Relaxed structures from a DFT study of these cases:
- F in place of one Si atom in the top plane of the Si-terminated TaSi2(10-12) surface
- F in place of one Si atom 0.4 Å below the Si-terminated TaSi2(10-12) surface
- F in place of one Si atom 1.9 Å below the Si-terminated TaSi2(10-12) surface
- F in place of one Si atom 4.2 Å below the Si-terminated TaSi2(10-12) surface

They can include metastable forms, forms that only their symmetry keeps from distorting, and reference structures, such as a clean host or a free molecule. Many lattices were held, and may come from another functional. Learned potentials proposed many of the starting structures, and made any amorphous part.

A slab (1 F, 51 Si and 24 Ta atoms), relaxed in rev-vdW-DF2 with the first 24 atoms held:
76
Lattice="9.6002 0 0 0 10.607 0 0 0 23.9" pbc="T T F"
Si 1.147 6.573 5.538
Si 5.947 6.573 5.538
Si 3.547 10.157 5.5
Si 8.347 10.157 5.5
Si 2.4 2.47 5.988
Si 7.2 2.47 5.988
Si 3.654 5.536 6.361
Si 8.454 5.536 6.361
Ta 1.2 9.047 6.38
Ta 6 9.047 6.38
Ta 0 1.433 6.81
Ta 4.8 1.433 6.81
Ta 1.2 4.425 7.24
Ta 6 4.425 7.24
Si 3.654 7.937 7.259
Si 8.454 7.937 7.259
Si 2.4 0.395 7.632
Si 7.2 0.395 7.632
Si 3.547 3.315 8.12
Si 8.347 3.315 8.12
Si 1.147 6.899 8.082
Si 5.947 6.899 8.082
Si 0 9.819 8.569
Si 4.8 9.819 8.569
Si 1.254 2.264 8.926
Si 6.054 2.263 8.928
Ta 3.589 5.787 8.982
Ta 8.389 5.786 8.972
Ta 2.39 8.769 9.414
Ta 7.189 8.768 9.413
Ta 3.596 1.164 9.835
Ta 8.4 1.163 9.83
Si 1.247 4.669 9.822
Si 6.038 4.672 9.826
Si 4.79 7.748 10.219
Si 9.593 7.749 10.224
Si 1.133 0.05 10.717
Si 5.937 0.054 10.716
Si 8.348 3.647 10.682
Si 3.546 3.651 10.706
Si 7.181 6.569 11.145
Si 2.38 6.571 11.166
Ta 1.205 2.54 11.541
Ta 5.997 2.539 11.549
Si 3.648 9.637 11.561
Si 8.453 9.644 11.552
Ta -0.001 5.554 11.953
Ta 4.797 5.567 11.976
Si 3.644 1.447 12.447
Si 8.488 1.459 12.438
Ta 1.181 8.506 12.436
Ta 5.974 8.518 12.41
Si 2.368 4.506 12.831
Si 7.191 4.515 12.769
Si 1.166 0.385 13.305
Si 5.958 0.362 13.322
Si 3.52 7.41 13.311
Si 8.324 7.416 13.264
Si 0.002 3.318 13.782
Si 4.839 3.272 13.785
Ta 3.571 9.884 14.143
Ta 8.352 9.898 14.122
Si 1.183 6.368 14.275
Si 6.009 6.426 14.297
Ta 7.201 2.294 14.476
Ta 2.398 2.328 14.554
Ta 3.64 5.215 14.936
Ta 8.374 5.279 14.874
Si 6 8.91 15.052
Si 1.179 9.027 15.071
Si 0.127 1.185 15.371
Si 4.906 1.22 15.353
Si 6.036 4.346 15.722
Si 3.941 7.649 15.708
Si 8.717 7.705 15.654
F 2.598 3.76 16.113

A slab (1 F, 51 Si and 24 Ta atoms), relaxed in rev-vdW-DF2 with the first 24 atoms held:
76
Lattice="9.6002 0 0 0 10.607 0 0 0 23.9" pbc="T T F"
Si 1.147 6.573 5.538
Si 5.947 6.573 5.538
Si 3.547 10.157 5.5
Si 8.347 10.157 5.5
Si 2.4 2.47 5.988
Si 7.2 2.47 5.988
Si 3.654 5.536 6.361
Si 8.454 5.536 6.361
Ta 1.2 9.047 6.38
Ta 6 9.047 6.38
Ta 0 1.433 6.81
Ta 4.8 1.433 6.81
Ta 1.2 4.425 7.24
Ta 6 4.425 7.24
Si 3.654 7.937 7.259
Si 8.454 7.937 7.259
Si 2.4 0.395 7.632
Si 7.2 0.395 7.632
Si 3.547 3.315 8.12
Si 8.347 3.315 8.12
Si 1.147 6.899 8.082
Si 5.947 6.899 8.082
Si 0 9.819 8.569
Si 4.8 9.819 8.569
Si 1.251 2.259 8.931
Si 6.053 2.262 8.928
Ta 3.585 5.791 8.977
Ta 8.385 5.787 8.972
Ta 2.385 8.768 9.41
Ta 7.189 8.772 9.409
Ta 3.594 1.16 9.82
Ta 8.399 1.163 9.85
Si 1.239 4.664 9.828
Si 6.041 4.671 9.824
Si 9.585 7.75 10.212
Si 4.791 7.75 10.216
Si 1.136 0.052 10.746
Si 5.933 0.053 10.716
Si 3.55 3.65 10.689
Si 8.344 3.655 10.689
Si 2.372 6.573 11.146
Si 7.185 6.566 11.153
Ta 1.209 2.544 11.548
Ta 6.004 2.538 11.546
Si 3.639 9.635 11.544
Si 8.438 9.624 11.567
Ta 0.002 5.546 11.988
Ta 4.804 5.568 11.962
Si 3.646 1.434 12.41
Ta 1.174 8.52 12.392
Ta 5.982 8.52 12.406
Si 8.467 1.435 12.457
Si 2.383 4.522 12.778
Si 7.173 4.515 12.779
Si 5.91 0.365 13.314
Si 3.524 7.414 13.26
Si 8.334 7.417 13.279
Si 1.108 0.355 13.501
Si 0.011 3.268 13.79
Si 4.79 3.281 13.777
Ta 3.535 9.877 14.112
Ta 8.318 9.898 14.148
Si 1.182 6.413 14.308
Si 5.978 6.41 14.284
Ta 2.445 2.327 14.456
Ta 7.162 2.284 14.504
Ta 8.39 5.239 14.919
Ta 3.598 5.259 14.904
Si 1.191 8.899 15.028
Si 5.962 8.876 15.043
Si 4.795 1.287 15.344
F 8.19 0.847 15.655
Si 1.184 4.337 15.701
Si 5.959 4.331 15.705
Si 3.863 7.681 15.673
Si 8.647 7.691 15.687

A slab (1 F, 51 Si and 24 Ta atoms), relaxed in rev-vdW-DF2 with the first 24 atoms held:
76
Lattice="9.6002 0 0 0 10.607 0 0 0 23.9" pbc="T T F"
Si 1.147 6.573 5.538
Si 5.947 6.573 5.538
Si 3.547 10.157 5.5
Si 8.347 10.157 5.5
Si 2.4 2.47 5.988
Si 7.2 2.47 5.988
Si 3.654 5.536 6.361
Si 8.454 5.536 6.361
Ta 1.2 9.047 6.38
Ta 6 9.047 6.38
Ta 0 1.433 6.81
Ta 4.8 1.433 6.81
Ta 1.2 4.425 7.24
Ta 6 4.425 7.24
Si 3.654 7.937 7.259
Si 8.454 7.937 7.259
Si 2.4 0.395 7.632
Si 7.2 0.395 7.632
Si 3.547 3.315 8.12
Si 8.347 3.315 8.12
Si 1.147 6.899 8.082
Si 5.947 6.899 8.082
Si 0 9.819 8.569
Si 4.8 9.819 8.569
Si 1.24 2.263 8.942
Si 6.049 2.266 8.926
Ta 3.598 5.786 8.974
Ta 8.394 5.782 8.978
Ta 2.39 8.771 9.411
Ta 7.191 8.774 9.411
Ta 3.594 1.164 9.822
Ta 8.386 1.153 9.833
Si 1.247 4.675 9.824
Si 6.048 4.667 9.829
Si 4.792 7.748 10.217
Si 9.585 7.75 10.225
Si 1.129 0.059 10.689
Si 5.937 0.054 10.713
Si 8.393 3.628 10.723
Si 3.538 3.656 10.698
Si 2.386 6.57 11.151
Si 7.182 6.558 11.159
Ta 6.002 2.542 11.534
Si 3.659 9.646 11.544
Ta 1.218 2.516 11.551
Si 8.44 9.668 11.574
Ta 9.596 5.596 11.943
Ta 4.798 5.549 11.984
Si 3.677 1.433 12.416
Ta 1.196 8.532 12.41
Ta 5.993 8.512 12.399
Si 8.457 1.484 12.461
Si 7.278 4.444 12.796
Si 2.27 4.475 12.845
Si 1.147 0.416 13.23
Si 5.981 0.348 13.335
Si 3.539 7.444 13.257
Si 8.339 7.425 13.282
Si 4.806 3.294 13.787
Ta 3.55 9.898 14.122
Si 1.184 6.445 14.227
Si 6.059 6.45 14.248
Ta 8.39 9.878 14.163
Ta 2.413 2.3 14.477
Ta 7.174 2.324 14.542
Ta 8.466 5.118 14.933
Ta 3.658 5.325 14.874
Si 1.193 8.92 15.071
Si 6.007 8.911 15.054
Si 4.855 1.306 15.306
Si 0.532 0.761 15.503
Si 1.358 4.415 15.547
Si 5.923 4.473 15.715
Si 8.779 7.567 15.702
Si 3.841 7.744 15.662
F 8.498 3.101 15.903

A slab (1 F, 51 Si and 24 Ta atoms), relaxed in rev-vdW-DF2 with the first 24 atoms held:
76
Lattice="9.6002 0 0 0 10.607 0 0 0 23.9" pbc="T T F"
Si 1.147 6.573 5.538
Si 5.947 6.573 5.538
Si 3.547 10.157 5.5
Si 8.347 10.157 5.5
Si 2.4 2.47 5.988
Si 7.2 2.47 5.988
Si 3.654 5.536 6.361
Si 8.454 5.536 6.361
Ta 1.2 9.047 6.38
Ta 6 9.047 6.38
Ta 0 1.433 6.81
Ta 4.8 1.433 6.81
Ta 1.2 4.425 7.24
Ta 6 4.425 7.24
Si 3.654 7.937 7.259
Si 8.454 7.937 7.259
Si 2.4 0.395 7.632
Si 7.2 0.395 7.632
Si 3.547 3.315 8.12
Si 8.347 3.315 8.12
Si 1.147 6.899 8.082
Si 5.947 6.899 8.082
Si 0 9.819 8.569
Si 4.8 9.819 8.569
Si 1.259 2.278 8.917
Si 6.061 2.264 8.937
Ta 8.373 5.767 8.949
Ta 3.588 5.785 8.976
Ta 2.381 8.775 9.418
Ta 7.182 8.762 9.352
Ta 3.612 1.165 9.825
Ta 8.398 1.203 9.808
Si 1.243 4.677 9.823
Si 6.041 4.68 9.829
Si 0.016 7.685 10.13
Si 4.783 7.764 10.202
Si 1.217 0.129 10.649
Si 3.54 3.66 10.691
Si 8.339 3.675 10.69
Si 6.041 0.023 10.751
Si 7.187 6.637 11.121
Si 2.368 6.587 11.159
Ta 1.206 2.567 11.536
Si 3.654 9.651 11.536
Ta 5.995 2.553 11.55
F 8.786 9.492 11.841
Ta 4.793 5.586 11.961
Ta 9.589 5.581 11.966
Si 3.68 1.444 12.427
Si 8.433 1.54 12.425
Ta 1.119 8.539 12.389
Ta 5.884 8.467 12.449
Si 2.371 4.528 12.788
Si 7.163 4.522 12.789
Si 6.001 0.346 13.318
Si 1.222 0.366 13.318
Si 8.239 7.339 13.309
Si 3.483 7.396 13.297
Si 4.792 3.294 13.8
Si 9.584 3.307 13.785
Ta 8.408 9.846 13.958
Ta 3.575 9.854 14.112
Si 1.161 6.421 14.302
Si 5.952 6.413 14.318
Ta 2.377 2.318 14.473
Ta 7.179 2.319 14.511
Ta 3.571 5.251 14.931
Ta 8.376 5.255 14.93
Si 1.173 8.909 15.028
Si 6.029 8.879 15.072
Si 0.022 1.239 15.269
Si 4.835 1.265 15.307
Si 1.149 4.346 15.712
Si 5.95 4.348 15.725
Si 3.943 7.676 15.702
Si 8.713 7.705 15.692

A slab (1 F, 51 Si and 24 Ta atoms), relaxed in rev-vdW-DF2 with the first 24 atoms held:
76
Lattice="9.6002 0 0 0 10.607 0 0 0 23.9" pbc="T T F"
Si 1.147 6.573 5.538
Si 5.947 6.573 5.538
Si 3.547 10.157 5.5
Si 8.347 10.157 5.5
Si 2.4 2.47 5.988
Si 7.2 2.47 5.988
Si 3.654 5.536 6.361
Si 8.454 5.536 6.361
Ta 1.2 9.047 6.38
Ta 6 9.047 6.38
Ta 0 1.433 6.81
Ta 4.8 1.433 6.81
Ta 1.2 4.425 7.24
Ta 6 4.425 7.24
Si 3.654 7.937 7.259
Si 8.454 7.937 7.259
Si 2.4 0.395 7.632
Si 7.2 0.395 7.632
Si 3.547 3.315 8.12
Si 8.347 3.315 8.12
Si 1.147 6.899 8.082
Si 5.947 6.899 8.082
Si 0 9.819 8.569
Si 4.8 9.819 8.569
Si 1.241 2.267 8.926
Si 6.062 2.27 8.934
Ta 3.586 5.78 8.972
Ta 8.371 5.772 8.969
Ta 2.386 8.765 9.415
Ta 7.2 8.806 9.444
Ta 3.579 1.162 9.827
Si 1.231 4.668 9.828
Si 6.034 4.674 9.834
Ta 8.371 1.127 9.866
Si 0.045 7.658 10.173
Si 4.778 7.752 10.204
Si 1.22 0.098 10.696
Si 5.852 0.063 10.737
Si 3.54 3.648 10.696
Si 8.337 3.644 10.697
Si 2.375 6.554 11.145
F 8.331 9.818 11.061
Si 7.174 6.614 11.152
Ta 5.992 2.544 11.565
Ta 1.183 2.55 11.551
Si 3.62 9.642 11.556
Ta 4.79 5.586 11.972
Ta 9.576 5.581 11.979
Si 3.648 1.447 12.426
Ta 1.197 8.496 12.388
Ta 5.879 8.496 12.43
Si 8.43 1.474 12.516
Si 2.356 4.524 12.794
Si 7.153 4.53 12.796
Si 8.328 7.558 13.177
Si 1.088 0.324 13.328
Si 5.999 0.357 13.349
Si 3.465 7.417 13.285
Si 4.769 3.303 13.805
Si 9.554 3.31 13.797
Ta 3.527 9.893 14.119
Ta 8.328 9.933 14.221
Si 1.149 6.457 14.303
Si 5.952 6.453 14.312
Ta 2.349 2.305 14.454
Ta 7.148 2.365 14.543
Ta 3.562 5.276 14.924
Ta 8.371 5.295 14.905
Si 1.171 8.926 15.035
Si 5.954 8.916 15.071
Si 0.02 1.308 15.344
Si 4.815 1.281 15.314
Si 8.58 7.715 15.636
Si 1.15 4.376 15.692
Si 5.937 4.396 15.722
Si 3.88 7.705 15.693
